Relaxed structures: F-43m SiGe(110) on P-3m1 CaMg2Sb2(0001)

6 cells of SiGe(110) on 7 of CaMg2Sb2(0001), with [1-10] along [1-100]; the film is strained by +3.0% and −1.9% in the plane and +0.1% along its normal. The learned potential PET-MAD placed the film on the substrate, for up to three pairs of terminations. DFT then relaxed up to 6 Å on each side of the interface, with the rest of the substrate held and the rest of the film rigid, and the same atoms of each slab alone.

The interface (Ca21Ge72H12Mg42Sb42Si72), relaxed in r2SCAN+rVV10:
261
Lattice="0 8.0572 0 -16.2813 -4.0286 0 0 0 60.48" pbc="T T F"
Mg -13.958 -2.681 7.651
Mg -11.632 1.347 7.651
Mg -6.981 1.347 7.651
Mg -2.329 1.347 7.651
Mg -9.306 5.376 7.651
Mg -4.655 5.376 7.651
Mg -0.003 5.376 7.651
Sb -11.631 -1.34 8.246
Sb -6.979 -1.34 8.246
Sb -13.957 2.689 8.246
Sb -9.305 2.689 8.246
Sb -4.653 2.689 8.246
Sb -0.001 2.689 8.246
Sb -2.327 6.717 8.246
Ca -16.278 -4.027 10.202
Ca -13.952 0.002 10.202
Ca -9.3 0.002 10.202
Ca -4.648 0.002 10.202
Ca -11.626 4.031 10.202
Ca -6.974 4.031 10.202
Ca -2.322 4.031 10.202
Sb -13.955 -2.686 12.029
Sb -11.63 1.343 12.029
Sb -6.978 1.343 12.029
Sb -2.326 1.343 12.029
Sb -9.304 5.371 12.029
Sb -4.652 5.371 12.029
Sb 0 5.371 12.029
Mg -11.63 -1.343 12.956
Mg -6.978 -1.343 12.956
Mg -13.955 2.686 12.956
Mg -9.304 2.686 12.956
Mg -4.652 2.686 12.956
Mg 0 2.686 12.956
Mg -2.326 6.714 12.956
Mg -13.955 -2.686 14.934
Mg -11.63 1.343 14.934
Mg -6.978 1.343 14.934
Mg -2.326 1.343 14.934
Mg -9.304 5.371 14.934
Mg -4.652 5.371 14.934
Mg 0 5.371 14.934
Sb -11.63 -1.343 15.862
Sb -6.978 -1.343 15.862
Sb -13.955 2.686 15.862
Sb -9.304 2.686 15.862
Sb -4.652 2.686 15.862
Sb 0 2.686 15.862
Sb -2.326 6.714 15.862
Ca -13.955 0 17.714
Ca -9.304 0 17.714
Ca -4.652 0 17.714
Ca 0 0 17.714
Ca -11.63 4.029 17.714
Ca -6.978 4.029 17.714
Ca -2.326 4.029 17.714
Sb -13.955 -2.686 19.567
Sb -11.63 1.343 19.567
Sb -6.978 1.343 19.567
Sb -2.326 1.343 19.567
Sb -9.304 5.371 19.567
Sb -4.652 5.371 19.567
Sb 0 5.371 19.567
Mg -11.63 -1.343 20.494
Mg -6.978 -1.343 20.494
Mg -13.955 2.686 20.494
Mg -9.304 2.686 20.494
Mg -4.652 2.686 20.494
Mg 0 2.686 20.494
Mg -2.326 6.714 20.494
Mg -13.955 -2.686 22.472
Mg -11.63 1.343 22.472
Mg -6.978 1.343 22.472
Mg -2.326 1.343 22.472
Mg -9.304 5.371 22.472
Mg -4.652 5.371 22.472
Mg 0 5.371 22.472
Sb -11.635 -1.332 23.374
Sb -6.975 -1.346 23.385
Sb -13.966 2.646 23.408
Sb -9.319 2.678 23.39
Sb -4.632 2.707 23.372
Sb -0.03 2.699 23.404
Sb -2.328 6.704 23.455
Ca -11.589 4.026 25.125
Ca -13.983 -0.052 25.21
Ca -0.046 -0.009 25.184
Ca -4.604 0.051 25.241
Ca -6.972 4.136 25.22
Ca -9.409 -0.159 25.326
Ca -2.41 4.044 25.343
Sb -7.028 1.341 26.421
Sb -13.967 -2.787 26.562
Sb -2.527 1.614 27.235
Sb -9.624 5.297 27.252
Sb -4.823 5.329 27.351
Sb -16.16 1.176 27.452
Mg -9.109 2.613 27.601
Mg -13.745 2.772 27.725
Sb -11.434 1.079 27.765
Mg -2.202 6.88 27.824
Mg -16.21 -1.745 27.918
Mg -12.078 -1.641 28.205
Mg -6.377 -0.538 28.361
Mg -5.971 2.7 28.595
Ge -3.158 2.652 29.917
Ge -8.362 -0.888 30.041
Si -15.234 0.997 29.995
Si -4.278 4.916 29.953
Si -9.57 5.102 29.983
Si -15.422 -2.998 30.062
Ge -13.937 -1.053 30.128
Si -4.665 0.75 30.12
Si -9.842 1.056 30.066
Ge -8.306 3.023 30.109
Ge -3.049 6.995 30.199
Ge -14.069 3.082 30.278
Si -1.742 2.897 31.948
Ge -5.821 4.956 31.937
Ge -11.201 5.065 31.893
Ge -11.238 1.025 32.039
Ge -0.422 4.95 31.966
Si -12.575 -0.984 32.051
Si -7.165 -1.028 32.1
Ge -0.347 0.938 32.114
Si -12.559 3.049 32.067
Si -1.713 6.999 32.123
Ge -5.801 0.942 32.182
Si -7.144 2.935 32.163
Si -15.267 -3.051 34.043
Ge -8.526 -1.065 34.044
Ge -13.928 -1.041 34.035
Si -15.296 0.949 33.958
Si -9.851 0.972 34.008
Ge -13.95 2.981 34.033
Ge -3.082 2.983 33.983
Si -9.892 5.008 33.965
Si -4.453 4.982 33.959
Si -4.392 0.955 34.067
Ge -8.549 3.001 34.062
Ge -3.09 6.978 34.057
Si -12.563 -1.051 35.982
Si -7.136 -1.051 35.982
Ge -11.228 0.963 35.982
Ge -5.801 0.963 35.982
Ge -0.374 0.963 35.982
Si -12.563 2.978 35.982
Si -7.136 2.978 35.982
Si -1.708 2.978 35.982
Ge -11.228 4.992 35.982
Ge -5.801 4.992 35.982
Ge -0.374 4.992 35.982
Si -1.708 7.006 35.982
Si -15.276 -3.065 37.94
Ge -13.941 -1.051 37.941
Ge -8.514 -1.051 37.941
Si -15.276 0.963 37.94
Si -9.849 0.963 37.94
Si -4.422 0.963 37.94
Ge -13.941 2.978 37.941
Ge -8.514 2.978 37.941
Ge -3.087 2.978 37.941
Si -9.849 4.992 37.94
Si -4.422 4.992 37.94
Ge -3.087 7.006 37.941
Si -12.563 -1.051 39.898
Si -7.136 -1.051 39.898
Ge -11.228 0.963 39.899
Ge -5.801 0.963 39.899
Ge -0.374 0.963 39.899
Si -12.563 2.978 39.898
Si -7.136 2.978 39.898
Si -1.708 2.978 39.898
Ge -11.228 4.992 39.899
Ge -5.801 4.992 39.899
Ge -0.374 4.992 39.899
Si -1.708 7.006 39.898
Si -15.276 -3.065 41.857
Ge -13.941 -1.051 41.857
Ge -8.514 -1.051 41.857
Si -15.276 0.963 41.857
Si -9.849 0.963 41.857
Si -4.422 0.963 41.857
Ge -13.941 2.978 41.857
Ge -8.514 2.978 41.857
Ge -3.087 2.978 41.857
Si -9.849 4.992 41.857
Si -4.422 4.992 41.857
Ge -3.087 7.006 41.857
Si -12.563 -1.051 43.815
Si -7.136 -1.051 43.815
Ge -11.228 0.963 43.816
Ge -5.801 0.963 43.816
Ge -0.374 0.963 43.816
Si -12.563 2.978 43.815
Si -7.136 2.978 43.815
Si -1.708 2.978 43.815
Ge -11.228 4.992 43.816
Ge -5.801 4.992 43.816
Ge -0.374 4.992 43.816
Si -1.708 7.006 43.815
Si -15.276 -3.065 45.773
Ge -13.941 -1.051 45.774
Ge -8.514 -1.051 45.774
Si -15.276 0.963 45.773
Si -9.849 0.963 45.773
Si -4.422 0.963 45.773
Ge -13.941 2.978 45.774
Ge -8.514 2.978 45.774
Ge -3.087 2.978 45.774
Si -9.849 4.992 45.773
Si -4.422 4.992 45.773
Ge -3.087 7.006 45.774
Si -12.563 -1.047 47.732
Si -7.136 -1.047 47.732
Ge -11.225 0.967 47.73
Ge -5.798 0.967 47.73
Ge -0.371 0.967 47.73
Si -12.563 2.982 47.732
Si -7.136 2.982 47.732
Si -1.709 2.982 47.732
Ge -11.225 4.995 47.73
Ge -5.798 4.995 47.73
Ge -0.371 4.995 47.73
Si -1.709 7.01 47.732
Si -15.273 -3.058 49.69
Ge -13.939 -1.045 49.688
Ge -8.511 -1.045 49.688
Si -15.273 0.97 49.69
Si -9.846 0.97 49.69
Si -4.419 0.97 49.69
Ge -13.939 2.984 49.688
Ge -8.511 2.984 49.688
Ge -3.084 2.984 49.688
Si -9.846 4.999 49.69
Si -4.419 4.999 49.69
Ge -3.084 7.013 49.688
Si -12.551 -1.039 51.63
Si -7.124 -1.039 51.63
Ge -11.245 0.975 51.617
Ge -5.818 0.975 51.617
Ge -0.391 0.975 51.617
Si -12.551 2.989 51.63
Si -7.124 2.989 51.63
Si -1.697 2.989 51.63
Ge -11.245 5.004 51.617
Ge -5.818 5.004 51.617
Ge -0.391 5.004 51.617
Si -1.697 7.018 51.63
H -13.44 -1.038 52.83
H -8.013 -1.038 52.83
H -13.44 2.99 52.83
H -8.013 2.99 52.83
H -2.586 2.99 52.83
H -2.586 7.019 52.83
H -15.767 -3.051 52.861
H -15.767 0.977 52.861
H -10.34 0.977 52.861
H -4.913 0.977 52.861
H -10.34 5.006 52.861
H -4.913 5.006 52.861

The strained slab of F-43m SiGe(110) alone (Ge72H12Si72), relaxed in r2SCAN+rVV10:
156
Lattice="0 8.0572 0 -16.2813 -4.0286 0 0 0 38.4" pbc="T T F"
Ge -13.775 -1.063 7.678
Ge -8.346 -1.063 7.677
Ge -13.775 2.966 7.679
Ge -8.347 2.966 7.678
Ge -2.921 2.966 7.676
Ge -2.921 6.994 7.675
Si -14.931 -3.077 8.42
Si -14.931 0.951 8.421
Si -9.502 0.951 8.421
Si -4.076 0.951 8.418
Si -9.502 4.98 8.421
Si -4.076 4.98 8.418
Si -12.662 -1.063 9.867
Si -7.234 -1.063 9.866
Ge -11.317 0.951 9.925
Ge -5.89 0.951 9.923
Ge -0.465 0.951 9.925
Si -12.662 2.966 9.867
Si -7.234 2.965 9.865
Si -1.81 2.965 9.865
Ge -11.316 4.98 9.925
Ge -5.89 4.98 9.923
Ge -0.465 4.98 9.925
Si -1.809 6.994 9.864
Si -15.337 -3.078 11.898
Ge -13.99 -1.064 11.871
Ge -8.562 -1.064 11.87
Si -15.337 0.95 11.898
Si -9.909 0.951 11.899
Si -4.483 0.95 11.898
Ge -13.99 2.965 11.871
Ge -8.562 2.965 11.87
Ge -3.136 2.965 11.871
Si -9.909 4.979 11.899
Si -4.483 4.979 11.897
Ge -3.135 6.993 11.87
Si -12.631 -1.065 13.853
Si -7.204 -1.066 13.853
Ge -11.296 0.949 13.854
Ge -5.869 0.949 13.854
Ge -0.442 0.949 13.854
Si -12.631 2.963 13.853
Si -7.204 2.963 13.853
Si -1.777 2.963 13.853
Ge -11.296 4.978 13.854
Ge -5.869 4.977 13.854
Ge -0.442 4.978 13.854
Si -1.777 6.992 13.853
Si -15.345 -3.08 15.811
Ge -14.01 -1.065 15.812
Ge -8.583 -1.065 15.812
Si -15.345 0.949 15.811
Si -9.917 0.949 15.811
Si -4.49 0.949 15.811
Ge -14.01 2.963 15.812
Ge -8.583 2.963 15.812
Ge -3.155 2.963 15.812
Si -9.917 4.977 15.811
Si -4.49 4.977 15.811
Ge -3.155 6.992 15.812
Si -12.631 -1.065 17.77
Si -7.204 -1.066 17.77
Ge -11.296 0.949 17.77
Ge -5.869 0.949 17.77
Ge -0.442 0.949 17.77
Si -12.631 2.963 17.77
Si -7.204 2.963 17.77
Si -1.777 2.963 17.77
Ge -11.296 4.978 17.77
Ge -5.869 4.977 17.77
Ge -0.442 4.978 17.77
Si -1.777 6.992 17.77
Si -15.345 -3.08 19.728
Ge -14.01 -1.065 19.729
Ge -8.583 -1.065 19.729
Si -15.345 0.949 19.728
Si -9.917 0.949 19.728
Si -4.49 0.949 19.728
Ge -14.01 2.963 19.729
Ge -8.583 2.963 19.729
Ge -3.155 2.963 19.729
Si -9.917 4.977 19.728
Si -4.49 4.977 19.728
Ge -3.155 6.992 19.729
Si -12.631 -1.065 21.686
Si -7.204 -1.066 21.686
Ge -11.296 0.949 21.687
Ge -5.869 0.949 21.687
Ge -0.442 0.949 21.687
Si -12.631 2.963 21.686
Si -7.204 2.963 21.686
Si -1.777 2.963 21.686
Ge -11.296 4.978 21.687
Ge -5.869 4.977 21.687
Ge -0.442 4.978 21.687
Si -1.777 6.992 21.686
Si -15.345 -3.08 23.645
Ge -14.01 -1.065 23.645
Ge -8.583 -1.065 23.645
Si -15.345 0.949 23.645
Si -9.917 0.949 23.645
Si -4.49 0.949 23.645
Ge -14.01 2.963 23.645
Ge -8.583 2.963 23.645
Ge -3.155 2.963 23.645
Si -9.917 4.977 23.645
Si -4.49 4.977 23.645
Ge -3.155 6.992 23.645
Si -12.631 -1.062 25.603
Si -7.204 -1.062 25.603
Ge -11.294 0.952 25.602
Ge -5.867 0.952 25.602
Ge -0.439 0.952 25.602
Si -12.631 2.967 25.603
Si -7.204 2.967 25.603
Si -1.777 2.967 25.603
Ge -11.294 4.981 25.602
Ge -5.867 4.981 25.602
Ge -0.439 4.981 25.602
Si -1.777 6.996 25.603
Si -15.341 -3.073 27.561
Ge -14.007 -1.059 27.559
Ge -8.58 -1.059 27.559
Si -15.341 0.956 27.561
Si -9.914 0.956 27.561
Si -4.487 0.956 27.561
Ge -14.007 2.969 27.559
Ge -8.58 2.969 27.559
Ge -3.153 2.969 27.559
Si -9.914 4.984 27.561
Si -4.487 4.984 27.561
Ge -3.153 6.998 27.559
Si -12.619 -1.054 29.501
Si -7.192 -1.054 29.501
Ge -11.313 0.961 29.488
Ge -5.886 0.96 29.488
Ge -0.459 0.961 29.488
Si -12.619 2.975 29.501
Si -7.192 2.975 29.501
Si -1.765 2.975 29.501
Ge -11.313 4.989 29.488
Ge -5.886 4.989 29.488
Ge -0.459 4.989 29.488
Si -1.765 7.003 29.501
H -15.835 -3.066 30.733
H -13.508 -1.053 30.701
H -8.081 -1.053 30.701
H -15.835 0.963 30.733
H -10.408 0.963 30.733
H -4.981 0.963 30.733
H -13.508 2.976 30.701
H -8.081 2.976 30.701
H -2.654 2.976 30.701
H -10.408 4.991 30.733
H -4.981 4.991 30.733
H -2.654 7.005 30.701
